Relaxed structures from a DFT study of these cases:
- (1-ethyl-1,4-cyclohexadiene)(ethylbenzene)ruthenium adsorbed on a full inhibitor layer of ethanol (bound by EtOH → C2H5O* + ½ H2; 6.7 per nm²) on bare TiN(100)
- the reaction [C2H5O]* + Ru(PhEt)(Et-chd) → [C2H5O]Ru(PhEt)* + Et-chd (Ru(PhEt)(Et-chd) = (1-ethyl-1,4-cyclohexadiene)(ethylbenzene)ruthenium) at a full inhibitor layer of ethanol (bound by EtOH → C2H5O* + ½ H2; 6.7 per nm²) on bare TiN(100)
- the reaction Ru(PhEt)(Et-chd) → Ru(PhEt)* + Et-chd* (Ru(PhEt)(Et-chd) = (1-ethyl-1,4-cyclohexadiene)(ethylbenzene)ruthenium) at a full inhibitor layer of ethanol (bound by EtOH → C2H5O* + ½ H2; 6.7 per nm²) on bare TiN(100)
- (1-ethyl-1,4-cyclohexadiene)(ethylbenzene)ruthenium adsorbed on a full inhibitor layer of ethanol (bound by EtOH → C2H5O* + ½ H2; 6.7 per nm²), less one molecule per cell, on bare TiN(100)
- the reaction [C2H5O]* + Ru(PhEt)(Et-chd) → [C2H5O]Ru(PhEt)* + Et-chd (Ru(PhEt)(Et-chd) = (1-ethyl-1,4-cyclohexadiene)(ethylbenzene)ruthenium) at a full inhibitor layer of ethanol (bound by EtOH → C2H5O* + ½ H2; 6.7 per nm²), less one molecule per cell, on bare TiN(100)
- the reaction Ru(PhEt)(Et-chd) → Ru(PhEt)* + Et-chd* (Ru(PhEt)(Et-chd) = (1-ethyl-1,4-cyclohexadiene)(ethylbenzene)ruthenium) at a full inhibitor layer of ethanol (bound by EtOH → C2H5O* + ½ H2; 6.7 per nm²), less one molecule per cell, on bare TiN(100)

They can include metastable forms and reference structures, such as a clean host or a free molecule. Learned potentials proposed many of the starting structures, and made any amorphous part.

A slab (C40H82N80O12RuTi80), relaxed in r2SCAN+rVV10 with the first 80 atoms held:
295
Lattice="13.3585 0 0 0 13.3585 0 0 0 30" pbc="T T F"
N 0 0 6
N 6.679 0 6
Ti 4.676 0.668 6
Ti 11.355 0.668 6
N 2.672 1.336 6
N 9.351 1.336 6
Ti 0.668 2.004 6
Ti 7.347 2.004 6
N 5.343 2.672 6
N 12.023 2.672 6
Ti 3.34 3.34 6
Ti 10.019 3.34 6
N 1.336 4.008 6
N 8.015 4.008 6
Ti 6.011 4.676 6
Ti 12.691 4.676 6
N 4.008 5.343 6
N 10.687 5.343 6
Ti 2.004 6.011 6
Ti 8.683 6.011 6
N 0 6.679 6
N 6.679 6.679 6
Ti 4.676 7.347 6
Ti 11.355 7.347 6
N 2.672 8.015 6
N 9.351 8.015 6
Ti 0.668 8.683 6
Ti 7.347 8.683 6
N 5.343 9.351 6
N 12.023 9.351 6
Ti 3.34 10.019 6
Ti 10.019 10.019 6
N 1.336 10.687 6
N 8.015 10.687 6
Ti 6.011 11.355 6
Ti 12.691 11.355 6
N 4.008 12.023 6
N 10.687 12.023 6
Ti 2.004 12.691 6
Ti 8.683 12.691 6
Ti 0 0 8.112
Ti 6.679 0 8.112
N 4.676 0.668 8.112
N 11.355 0.668 8.112
Ti 2.672 1.336 8.112
Ti 9.351 1.336 8.112
N 0.668 2.004 8.112
N 7.347 2.004 8.112
Ti 5.343 2.672 8.112
Ti 12.023 2.672 8.112
N 3.34 3.34 8.112
N 10.019 3.34 8.112
Ti 1.336 4.008 8.112
Ti 8.015 4.008 8.112
N 6.011 4.676 8.112
N 12.691 4.676 8.112
Ti 4.008 5.343 8.112
Ti 10.687 5.343 8.112
N 2.004 6.011 8.112
N 8.683 6.011 8.112
Ti 0 6.679 8.112
Ti 6.679 6.679 8.112
N 4.676 7.347 8.112
N 11.355 7.347 8.112
Ti 2.672 8.015 8.112
Ti 9.351 8.015 8.112
N 0.668 8.683 8.112
N 7.347 8.683 8.112
Ti 5.343 9.351 8.112
Ti 12.023 9.351 8.112
N 3.34 10.019 8.112
N 10.019 10.019 8.112
Ti 1.336 10.687 8.112
Ti 8.015 10.687 8.112
N 6.011 11.355 8.112
N 12.691 11.355 8.112
Ti 4.008 12.023 8.112
Ti 10.687 12.023 8.112
N 2.004 12.691 8.112
N 8.683 12.691 8.112
Ti 4.671 0.642 10.224
Ti 11.349 0.677 10.217
N 9.346 1.332 10.243
Ti 0.669 2.007 10.217
Ti 7.345 2.002 10.232
N 5.346 2.673 10.245
Ti 3.342 3.329 10.225
Ti 10.024 3.367 10.219
N 1.333 4.019 10.236
Ti 12.653 4.647 10.212
Ti 6.021 4.709 10.225
Ti 2.04 6.037 10.217
Ti 8.676 5.975 10.222
N 0.003 6.669 10.233
Ti 4.67 7.319 10.22
Ti 11.351 7.36 10.223
N 9.349 8.013 10.246
Ti 0.669 8.684 10.216
Ti 7.35 8.685 10.229
N 5.347 9.352 10.243
Ti 3.343 10.009 10.218
Ti 10.024 10.045 10.223
N 1.333 10.699 10.233
Ti 12.65 11.325 10.211
Ti 6.02 11.391 10.225
Ti 8.673 12.648 10.225
Ti 2.044 12.719 10.21
N 0.003 13.347 10.232
N 6.682 0.005 10.265
N 2.675 1.342 10.256
N 12.019 2.665 10.256
N 8.013 4 10.263
N 4.011 5.336 10.267
N 10.684 5.351 10.263
N 6.683 6.685 10.262
N 2.675 8.02 10.254
N 12.019 9.345 10.258
N 8.012 10.679 10.269
N 4.012 12.017 10.264
N 10.682 12.028 10.265
Ti 13.356 0.014 12.199
Ti 9.352 1.338 12.21
Ti 5.341 2.671 12.219
Ti 1.329 3.989 12.216
Ti 0 6.701 12.2
Ti 9.357 8.019 12.217
Ti 5.341 9.35 12.209
Ti 1.339 10.672 12.203
N 4.671 0.683 12.318
N 11.36 0.673 12.289
N 0.666 2 12.292
N 7.347 1.999 12.31
N 3.33 3.328 12.308
N 10.024 3.322 12.305
N 6.021 4.666 12.304
N 12.7 4.675 12.294
N 1.988 6.014 12.328
N 8.685 6.02 12.308
N 4.673 7.361 12.31
N 11.364 7.36 12.315
N 0.67 8.685 12.295
N 7.347 8.683 12.302
N 3.336 10.01 12.304
N 10.026 10.005 12.325
N 6.009 11.343 12.303
N 12.705 11.359 12.309
N 1.986 12.69 12.309
N 8.679 12.696 12.307
Ti 10.71 5.331 12.533
Ti 3.986 5.357 12.528
Ti 3.989 12.031 12.536
Ti 10.699 12.016 12.538
Ti 2.666 1.343 12.568
Ti 12.024 2.66 12.572
Ti 8.011 4.003 12.578
Ti 6.696 6.676 12.568
Ti 2.671 8.027 12.566
Ti 12.031 9.352 12.574
Ti 8.004 10.673 12.62
Ti 6.69 13.354 12.584
O 6.656 0.093 14.394
O 2.503 1.291 14.389
O 12.086 2.643 14.375
O 8.063 3.901 14.376
O 4.022 5.162 14.352
O 10.747 5.479 14.354
O 6.665 6.797 14.375
O 2.573 8.014 14.384
O 12.229 9.442 14.394
O 7.965 10.639 14.396
O 3.958 11.876 14.35
O 10.696 12.232 14.359
H 4.582 3.204 14.597
H 10.52 0.896 14.67
H 0.189 4.854 14.705
H 10.473 7.46 14.79
H 1.259 3.411 14.854
H 0.804 9.898 14.913
H 4.205 9.909 14.865
H 0.605 0.755 14.962
H 12.994 11.25 14.964
C 4.693 4.187 15.1
H 5.762 4.432 15.129
H 4.933 7.576 15.125
H 6.336 8.672 15.11
H 1.847 12.837 15.061
H 9.105 13.27 15.118
C 10.204 13.301 15.124
C 1.659 0.546 15.231
H 6.241 1.914 15.221
H 2.016 6.217 15.162
C 10.241 6.467 15.211
H 0.765 7.488 15.196
C 13.126 10.18 15.184
C 4.46 10.915 15.237
H 4.929 0.718 15.29
H 8.512 2.149 15.323
C 0.465 4.003 15.329
H 9.147 6.365 15.265
C 1.843 7.284 15.335
C 6.015 7.634 15.296
H 5.553 11.01 15.261
C 6.015 0.85 15.388
C 8.687 3.23 15.435
H 9.769 3.401 15.367
C 12.595 3.15 15.571
H 10.142 9.818 15.629
C 8.159 10.627 15.776
H 8.867 8.612 15.881
H 11.818 3.759 16.051
H 8.441 11.632 16.103
H 12.826 2.312 16.243
C 9.21 9.61 16.156
H 0.87 4.391 16.265
H 7.204 10.388 16.268
H 3.07 3.735 16.441
C 4.11 4.052 16.491
H 11.958 6.449 16.516
C 10.74 13.254 16.543
H 11.833 13.292 16.535
C 10.869 6.373 16.589
H 2.782 10.998 16.587
C 3.871 11.089 16.623
C 1.894 0.889 16.689
C 6.345 7.24 16.723
C 2.268 7.658 16.74
C 12.901 9.932 16.663
C 6.486 0.444 16.772
C 8.145 3.706 16.77
H 7.555 0.634 16.895
H 1.666 1.934 16.901
H 7.079 3.491 16.856
H 8.284 4.783 16.874
H 6.035 6.212 16.914
H 7.417 7.312 16.916
H 3.312 7.382 16.905
H 2.163 8.731 16.907
H 12.977 8.869 16.898
H 6.306 12.74 16.942
H 2.938 0.709 16.952
H 4.16 5.004 17.024
H 11.912 10.282 16.959
H 4.117 12.071 17.031
H 10.434 12.336 17.05
H 10.369 0.751 17.115
H 4.661 3.302 17.067
H 10.618 5.425 17.071
H 10.514 7.185 17.228
H 9.389 9.626 17.235
H 1.266 0.265 17.332
H 4.257 10.323 17.3
H 0.288 10.471 17.254
H 5.826 7.896 17.426
H 5.948 1.011 17.536
H 1.65 7.14 17.477
H 8.663 3.205 17.591
H 12.866 3.929 18.225
H 10.95 2.839 18.259
H 1.708 5.085 18.271
C 0.286 3.56 18.881
C 1.541 4.228 18.911
H 0.034 6.909 19.101
H 12.154 0.866 19.179
H 11.59 8.653 19.169
C 10.873 2.59 19.32
H 11.809 6.185 19.346
H 9.946 2.032 19.457
C 2.605 3.754 19.73
H 3.573 4.237 19.7
C 12.065 1.771 19.793
C 0.022 2.498 19.766
C 12.568 6.819 19.818
H 10.8 3.525 19.881
C 11.972 8.202 20.088
H 12.725 8.873 20.508
C 2.36 2.689 20.608
C 1.061 2.116 20.671
H 11.892 1.424 20.816
H 11.146 8.14 20.801
Ru 0.765 4.28 20.954
H 1.735 6.92 20.974
C 13.059 6.158 21.075
H 3.137 2.343 21.278
H 0.859 1.339 21.4
H 11.107 5.43 21.615
C 1.026 6.333 21.552
C 12.046 5.697 22.108
C 12.76 4.46 22.607
H 12.191 3.576 22.877
H 11.809 6.442 22.887
C 1.291 6.039 23.015
C 0.728 4.633 23.075
H 2.364 6.028 23.211
H 1.192 3.885 23.709
H 0.83 6.751 23.721

A slab (C40H82N80O12RuTi80), relaxed in r2SCAN+rVV10 with the first 80 atoms held:
295
Lattice="13.3585 0 0 0 13.3585 0 0 0 30" pbc="T T F"
N 0 0 6
N 6.679 0 6
Ti 4.676 0.668 6
Ti 11.355 0.668 6
N 2.672 1.336 6
N 9.351 1.336 6
Ti 0.668 2.004 6
Ti 7.347 2.004 6
N 5.343 2.672 6
N 12.023 2.672 6
Ti 3.34 3.34 6
Ti 10.019 3.34 6
N 1.336 4.008 6
N 8.015 4.008 6
Ti 6.011 4.676 6
Ti 12.691 4.676 6
N 4.008 5.343 6
N 10.687 5.343 6
Ti 2.004 6.011 6
Ti 8.683 6.011 6
N 0 6.679 6
N 6.679 6.679 6
Ti 4.676 7.347 6
Ti 11.355 7.347 6
N 2.672 8.015 6
N 9.351 8.015 6
Ti 0.668 8.683 6
Ti 7.347 8.683 6
N 5.343 9.351 6
N 12.023 9.351 6
Ti 3.34 10.019 6
Ti 10.019 10.019 6
N 1.336 10.687 6
N 8.015 10.687 6
Ti 6.011 11.355 6
Ti 12.691 11.355 6
N 4.008 12.023 6
N 10.687 12.023 6
Ti 2.004 12.691 6
Ti 8.683 12.691 6
Ti 0 0 8.112
Ti 6.679 0 8.112
N 4.676 0.668 8.112
N 11.355 0.668 8.112
Ti 2.672 1.336 8.112
Ti 9.351 1.336 8.112
N 0.668 2.004 8.112
N 7.347 2.004 8.112
Ti 5.343 2.672 8.112
Ti 12.023 2.672 8.112
N 3.34 3.34 8.112
N 10.019 3.34 8.112
Ti 1.336 4.008 8.112
Ti 8.015 4.008 8.112
N 6.011 4.676 8.112
N 12.691 4.676 8.112
Ti 4.008 5.343 8.112
Ti 10.687 5.343 8.112
N 2.004 6.011 8.112
N 8.683 6.011 8.112
Ti 0 6.679 8.112
Ti 6.679 6.679 8.112
N 4.676 7.347 8.112
N 11.355 7.347 8.112
Ti 2.672 8.015 8.112
Ti 9.351 8.015 8.112
N 0.668 8.683 8.112
N 7.347 8.683 8.112
Ti 5.343 9.351 8.112
Ti 12.023 9.351 8.112
N 3.34 10.019 8.112
N 10.019 10.019 8.112
Ti 1.336 10.687 8.112
Ti 8.015 10.687 8.112
N 6.011 11.355 8.112
N 12.691 11.355 8.112
Ti 4.008 12.023 8.112
Ti 10.687 12.023 8.112
N 2.004 12.691 8.112
N 8.683 12.691 8.112
Ti 4.671 0.643 10.223
Ti 11.35 0.677 10.219
N 9.346 1.332 10.242
Ti 0.668 2.006 10.216
Ti 7.345 2.001 10.232
N 5.346 2.673 10.244
Ti 3.343 3.328 10.223
Ti 10.024 3.365 10.218
N 1.334 4.02 10.234
Ti 12.655 4.646 10.21
Ti 6.021 4.71 10.224
Ti 2.042 6.039 10.216
Ti 8.673 5.977 10.222
N 0.003 6.669 10.233
Ti 4.67 7.32 10.221
Ti 11.352 7.363 10.222
N 9.349 8.014 10.245
Ti 0.67 8.684 10.216
Ti 7.351 8.685 10.229
N 5.347 9.352 10.243
Ti 3.342 10.008 10.219
Ti 10.024 10.045 10.224
N 1.333 10.699 10.234
Ti 12.65 11.324 10.212
Ti 6.02 11.391 10.225
Ti 8.673 12.649 10.227
Ti 2.044 12.719 10.211
N 0.003 13.347 10.233
N 6.682 0.005 10.265
N 2.675 1.342 10.256
N 12.019 2.665 10.257
N 8.012 4 10.262
N 4.011 5.336 10.267
N 10.684 5.351 10.262
N 6.682 6.686 10.261
N 2.675 8.02 10.254
N 12.02 9.346 10.257
N 8.012 10.679 10.269
N 4.011 12.016 10.264
N 10.682 12.028 10.266
Ti 13.356 0.014 12.2
Ti 9.354 1.34 12.21
Ti 5.341 2.67 12.219
Ti 1.33 3.992 12.211
Ti 0.001 6.7 12.201
Ti 9.358 8.018 12.219
Ti 5.34 9.35 12.21
Ti 1.339 10.672 12.204
N 4.67 0.683 12.319
N 11.361 0.674 12.292
N 0.665 2.002 12.292
N 7.347 2 12.311
N 3.33 3.329 12.306
N 10.024 3.323 12.306
N 6.021 4.667 12.303
N 12.703 4.674 12.3
N 1.99 6.013 12.327
N 8.679 6.021 12.3
N 4.673 7.362 12.313
N 11.367 7.361 12.307
N 0.671 8.684 12.297
N 7.347 8.684 12.303
N 3.334 10.009 12.305
N 10.027 10.005 12.326
N 6.008 11.344 12.303
N 12.705 11.358 12.31
N 1.985 12.692 12.311
N 8.68 12.697 12.309
Ti 10.708 5.325 12.508
Ti 3.988 5.356 12.526
Ti 3.988 12.033 12.533
Ti 10.698 12.014 12.541
Ti 2.665 1.347 12.567
Ti 12.03 2.662 12.582
Ti 8.006 4.007 12.573
Ti 6.696 6.681 12.575
Ti 2.672 8.026 12.575
Ti 12.032 9.35 12.58
Ti 8.003 10.672 12.622
Ti 6.69 13.354 12.586
O 10.708 5.497 14.329
O 3.957 11.869 14.349
O 6.654 0.095 14.396
O 2.498 1.303 14.389
O 12.083 2.649 14.385
O 8.059 3.899 14.377
O 4.033 5.154 14.35
O 6.667 6.794 14.378
O 2.564 7.997 14.395
O 12.229 9.438 14.399
O 7.963 10.639 14.397
O 10.698 12.224 14.363
H 4.602 3.196 14.577
H 10.267 7.484 14.611
H 10.549 0.888 14.672
H 0.019 4.917 14.829
H 4.25 9.892 14.806
H 0.807 9.885 14.921
H 0.605 0.756 14.965
H 1.184 3.558 14.983
H 13.007 11.246 14.952
C 4.703 4.175 15.091
H 5.771 4.421 15.137
H 1.97 6.177 15.09
C 10.182 6.511 15.134
H 1.852 12.841 15.05
H 9.129 13.282 15.138
C 10.228 13.299 15.132
C 1.661 0.549 15.227
H 6.248 1.913 15.235
H 9.812 3.264 15.192
H 0.737 7.464 15.156
H 4.946 7.523 15.198
H 6.342 8.626 15.212
C 13.131 10.179 15.185
C 4.471 10.894 15.213
H 4.923 0.729 15.279
H 8.473 2.101 15.252
H 9.114 6.318 15.304
C 1.809 7.238 15.305
H 5.56 11.016 15.258
C 6.009 0.85 15.39
C 8.735 3.165 15.362
C 0.334 4.077 15.448
C 6.032 7.579 15.352
C 12.522 3.131 15.618
H 10.118 9.791 15.654
C 8.153 10.649 15.778
H 8.814 8.622 15.929
H 11.693 3.659 16.109
H 8.454 11.654 16.086
H 12.017 6.771 16.209
C 9.179 9.617 16.182
H 12.794 2.276 16.253
H 7.192 10.44 16.272
H 3.065 3.694 16.395
H 0.67 4.474 16.408
C 10.96 6.605 16.428
C 4.102 4.018 16.473
H 2.769 10.877 16.531
C 10.781 13.248 16.544
H 11.874 13.256 16.52
C 3.852 11.003 16.592
C 1.904 0.879 16.687
C 2.208 7.537 16.736
C 12.903 9.954 16.668
C 6.461 0.428 16.775
C 8.365 3.645 16.753
C 6.394 7.115 16.751
H 7.533 0.597 16.906
H 2.956 0.723 16.933
H 1.652 1.916 16.914
H 7.297 3.51 16.943
H 8.601 4.704 16.868
H 6.104 6.073 16.893
H 7.468 7.193 16.929
H 3.254 7.267 16.898
H 12.991 8.898 16.928
H 6.259 12.728 16.94
H 4.649 3.268 17.049
H 4.136 4.966 17.015
H 10.865 5.679 16.998
H 10.607 7.43 17.047
H 2.085 8.596 16.965
H 11.909 10.299 16.955
H 4.06 11.977 17.037
H 10.444 0.759 17.117
H 10.458 12.343 17.064
H 4.251 10.226 17.25
H 0.282 10.515 17.249
H 1.303 0.228 17.328
H 9.356 9.654 17.261
H 1.59 6.962 17.433
H 5.93 1.004 17.537
H 8.921 3.083 17.509
H 5.878 7.725 17.497
H 1.962 4.608 18.235
H 13.101 3.426 18.288
H 12.46 6.621 18.585
H 12.785 0.586 18.909
H 10.753 4.789 18.992
H 9.428 6.933 19.069
C 0.335 3.509 19.193
C 1.587 4.191 19.16
H 8.388 5.531 19.362
H 11.273 2.453 19.625
H 0.772 8.165 19.59
C 12.545 6.709 19.664
C 9.224 6.112 19.76
C 12.327 0.59 19.901
C 10.469 5.24 19.949
H 11.43 13.329 19.86
C 11.989 2.02 20.33
C 2.324 4.329 20.346
H 3.259 4.876 20.347
C 13.34 7.846 20.272
C 13.219 2.878 20.377
C 11.625 6.022 20.503
H 12.747 8.74 20.535
H 13.031 0.13 20.596
H 10.228 4.413 20.626
Ru 0.223 5.126 20.682
H 8.907 6.548 20.71
H 11.508 2.015 21.312
C 0.568 7.104 21.455
C 0.578 3.08 21.57
C 1.783 3.843 21.563
H 1.576 7.322 21.793
C 11.55 6.52 21.937
H 11.104 7.523 22.055
C 13.014 6.429 22.302
H 0.211 2.656 22.498
H 2.309 4.021 22.492
H 10.96 5.825 22.54
H 13.31 6.126 23.301

A slab (C38H77N80O11RuTi80), relaxed in r2SCAN+rVV10 with the first 80 atoms held:
287
Lattice="13.3585 0 0 0 13.3585 0 0 0 30" pbc="T T F"
N 0 0 6
N 6.679 0 6
Ti 4.676 0.668 6
Ti 11.355 0.668 6
N 2.672 1.336 6
N 9.351 1.336 6
Ti 0.668 2.004 6
Ti 7.347 2.004 6
N 5.343 2.672 6
N 12.023 2.672 6
Ti 3.34 3.34 6
Ti 10.019 3.34 6
N 1.336 4.008 6
N 8.015 4.008 6
Ti 6.011 4.676 6
Ti 12.691 4.676 6
N 4.008 5.343 6
N 10.687 5.343 6
Ti 2.004 6.011 6
Ti 8.683 6.011 6
N 0 6.679 6
N 6.679 6.679 6
Ti 4.676 7.347 6
Ti 11.355 7.347 6
N 2.672 8.015 6
N 9.351 8.015 6
Ti 0.668 8.683 6
Ti 7.347 8.683 6
N 5.343 9.351 6
N 12.023 9.351 6
Ti 3.34 10.019 6
Ti 10.019 10.019 6
N 1.336 10.687 6
N 8.015 10.687 6
Ti 6.011 11.355 6
Ti 12.691 11.355 6
N 4.008 12.023 6
N 10.687 12.023 6
Ti 2.004 12.691 6
Ti 8.683 12.691 6
Ti 0 0 8.112
Ti 6.679 0 8.112
N 4.676 0.668 8.112
N 11.355 0.668 8.112
Ti 2.672 1.336 8.112
Ti 9.351 1.336 8.112
N 0.668 2.004 8.112
N 7.347 2.004 8.112
Ti 5.343 2.672 8.112
Ti 12.023 2.672 8.112
N 3.34 3.34 8.112
N 10.019 3.34 8.112
Ti 1.336 4.008 8.112
Ti 8.015 4.008 8.112
N 6.011 4.676 8.112
N 12.691 4.676 8.112
Ti 4.008 5.343 8.112
Ti 10.687 5.343 8.112
N 2.004 6.011 8.112
N 8.683 6.011 8.112
Ti 0 6.679 8.112
Ti 6.679 6.679 8.112
N 4.676 7.347 8.112
N 11.355 7.347 8.112
Ti 2.672 8.015 8.112
Ti 9.351 8.015 8.112
N 0.668 8.683 8.112
N 7.347 8.683 8.112
Ti 5.343 9.351 8.112
Ti 12.023 9.351 8.112
N 3.34 10.019 8.112
N 10.019 10.019 8.112
Ti 1.336 10.687 8.112
Ti 8.015 10.687 8.112
N 6.011 11.355 8.112
N 12.691 11.355 8.112
Ti 4.008 12.023 8.112
Ti 10.687 12.023 8.112
N 2.004 12.691 8.112
N 8.683 12.691 8.112
Ti 4.676 0.64 10.222
Ti 11.362 0.71 10.216
N 9.349 1.332 10.243
Ti 0.669 2.006 10.223
Ti 7.351 2.008 10.229
N 5.346 2.674 10.246
Ti 3.339 3.333 10.227
Ti 10.024 3.366 10.225
N 1.332 4.021 10.239
Ti 12.652 4.639 10.219
Ti 6.018 4.712 10.223
Ti 2.041 6.039 10.22
Ti 8.677 5.979 10.227
N 0.003 6.667 10.236
Ti 4.668 7.319 10.222
Ti 11.353 7.361 10.221
N 9.346 8.005 10.236
Ti 0.668 8.685 10.219
Ti 7.347 8.682 10.225
N 5.343 9.351 10.245
Ti 3.336 10.01 10.223
Ti 10.018 10.019 10.221
N 1.339 10.699 10.231
Ti 12.682 11.316 10.217
Ti 6.016 11.384 10.222
N 10.683 12.033 10.237
Ti 2.041 12.722 10.212
Ti 8.644 12.656 10.211
N 0.003 13.349 10.236
N 6.678 0.006 10.265
N 2.676 1.343 10.258
N 12.02 2.669 10.263
N 8.013 4.002 10.264
N 4.01 5.337 10.268
N 10.684 5.351 10.266
N 6.682 6.685 10.263
N 2.674 8.021 10.257
N 12.021 9.346 10.254
N 8.011 10.678 10.259
N 4.01 12.016 10.266
Ti 13.352 0.016 12.209
Ti 9.357 1.331 12.214
Ti 5.342 2.669 12.216
Ti 1.328 3.991 12.221
Ti 13.355 6.704 12.205
Ti 9.361 8.028 12.217
Ti 5.342 9.35 12.213
Ti 1.327 10.679 12.21
Ti 10.694 12.006 12.211
N 4.672 0.681 12.315
N 11.348 0.651 12.346
N 0.663 2.002 12.3
N 7.349 1.999 12.302
N 3.334 3.332 12.311
N 10.026 3.323 12.311
N 6.02 4.666 12.308
N 12.697 4.676 12.312
N 1.988 6.017 12.33
N 8.681 6.018 12.302
N 4.671 7.364 12.312
N 11.363 7.364 12.309
N 0.661 8.687 12.307
N 7.348 8.691 12.311
N 3.335 10.01 12.306
N 10.031 10.016 12.311
N 6.017 11.336 12.307
N 12.694 11.367 12.343
N 1.987 12.691 12.318
N 8.698 12.691 12.322
Ti 10.707 5.337 12.537
Ti 3.99 5.354 12.543
Ti 3.991 12.03 12.538
Ti 2.672 1.343 12.558
Ti 12.021 2.657 12.609
Ti 8.008 4.005 12.563
Ti 6.696 6.679 12.571
Ti 2.671 8.031 12.577
Ti 12.023 9.355 12.578
Ti 8.012 10.672 12.572
Ti 6.695 13.352 12.563
O 6.66 0.095 14.37
O 2.544 1.312 14.381
O 12.089 2.635 14.414
O 8.058 3.874 14.369
O 4.033 5.18 14.361
O 10.699 5.531 14.355
O 6.682 6.808 14.371
O 2.568 8.022 14.397
O 12.14 9.428 14.406
O 8.16 10.68 14.38
O 4.002 11.86 14.353
H 0.145 4.897 14.734
H 10.241 7.5 14.744
H 4.432 3.21 14.75
H 4.363 9.891 14.791
H 1.247 3.483 14.903
H 0.708 9.841 14.99
H 10.065 11.186 14.956
H 0.681 0.801 15.057
H 5.744 4.367 15.125
H 2.056 6.188 15.118
H 6.466 8.704 15.103
H 12.909 11.182 15.139
H 1.917 12.872 15.119
H 4.907 0.71 15.22
H 6.222 1.906 15.207
H 8.56 2.05 15.154
H 9.823 3.301 15.207
C 4.658 4.212 15.162
H 9.02 6.295 15.232
C 10.099 6.491 15.183
H 0.769 7.419 15.177
C 4.544 10.895 15.213
C 1.745 0.587 15.276
C 8.748 3.127 15.331
C 1.852 7.243 15.321
H 5.047 7.631 15.266
C 6.143 7.676 15.334
C 13.025 10.093 15.266
H 5.631 11.047 15.279
C 9.021 11.267 15.316
C 5.989 0.839 15.351
C 0.431 4.056 15.367
H 8.77 12.333 15.403
C 12.58 3.177 15.609
H 11.786 3.77 16.079
H 12.823 2.359 16.3
H 0.815 4.463 16.306
H 10.371 1.119 16.5
H 11.813 6.619 16.477
H 2.815 10.801 16.49
H 12.611 0.033 16.618
H 3.076 4.086 16.625
C 4.152 4.261 16.59
C 10.733 6.477 16.56
H 9.181 9.52 16.56
C 3.892 10.966 16.579
C 6.43 0.404 16.733
C 2.068 0.964 16.708
C 8.3 3.51 16.729
C 6.61 7.3 16.727
C 2.25 7.579 16.743
C 12.768 9.709 16.709
C 8.9 10.571 16.656
H 7.504 0.557 16.848
H 7.69 7.42 16.822
H 12.87 8.631 16.841
H 3.132 0.806 16.899
H 1.835 2.012 16.903
H 7.249 3.263 16.89
H 8.421 4.585 16.876
H 6.36 6.26 16.946
H 3.317 7.395 16.883
H 6.224 12.702 16.887
H 4.358 5.234 17.041
H 2.047 8.624 16.975
H 11.761 10.003 17.008
H 7.869 10.622 17.016
H 4.053 11.944 17.036
H 10.549 5.525 17.062
H 4.643 3.491 17.191
H 10.328 7.279 17.184
H 4.303 10.198 17.24
H 1.496 0.352 17.409
C 10.644 0.525 17.366
H 0.124 10.206 17.368
H 9.549 11.046 17.396
C 11.911 13.288 17.438
H 5.912 0.978 17.506
H 8.903 2.99 17.478
H 1.698 6.953 17.45
H 6.129 7.939 17.472
H 13.342 3.803 18.243
C 9.767 0.416 18.476
H 8.814 0.929 18.464
H 10.876 3.813 18.578
C 12.277 12.568 18.612
H 13.276 12.153 18.694
Ru 11.65 1.196 19.306
H 1.05 1.81 19.295
C 11.53 3.352 19.313
C 13.022 3.6 19.266
C 10.096 12.959 19.597
C 0.14 2.232 19.707
C 11.353 12.328 19.668
H 8.937 3.017 19.931
H 0.013 4.437 19.895
H 9.381 12.851 20.402
C 10.982 2.856 20.524
H 11.56 10.422 20.573
C 11.767 11.468 20.831
C 12.958 1.734 20.92
C 9.526 3.028 20.853
H 12.854 11.54 20.932
H 9.583 5.192 21.002
H 0.091 0.921 21.445
H 9.181 2.185 21.462
C 11.976 2.624 21.649
C 9.272 4.337 21.606
H 8.215 4.457 21.85
H 12.413 3.543 22.078
H 10.032 11.61 22.141
C 11.104 11.81 22.158
H 11.247 12.866 22.395
H 11.492 2.081 22.465
H 9.837 4.367 22.54
H 11.533 11.214 22.964
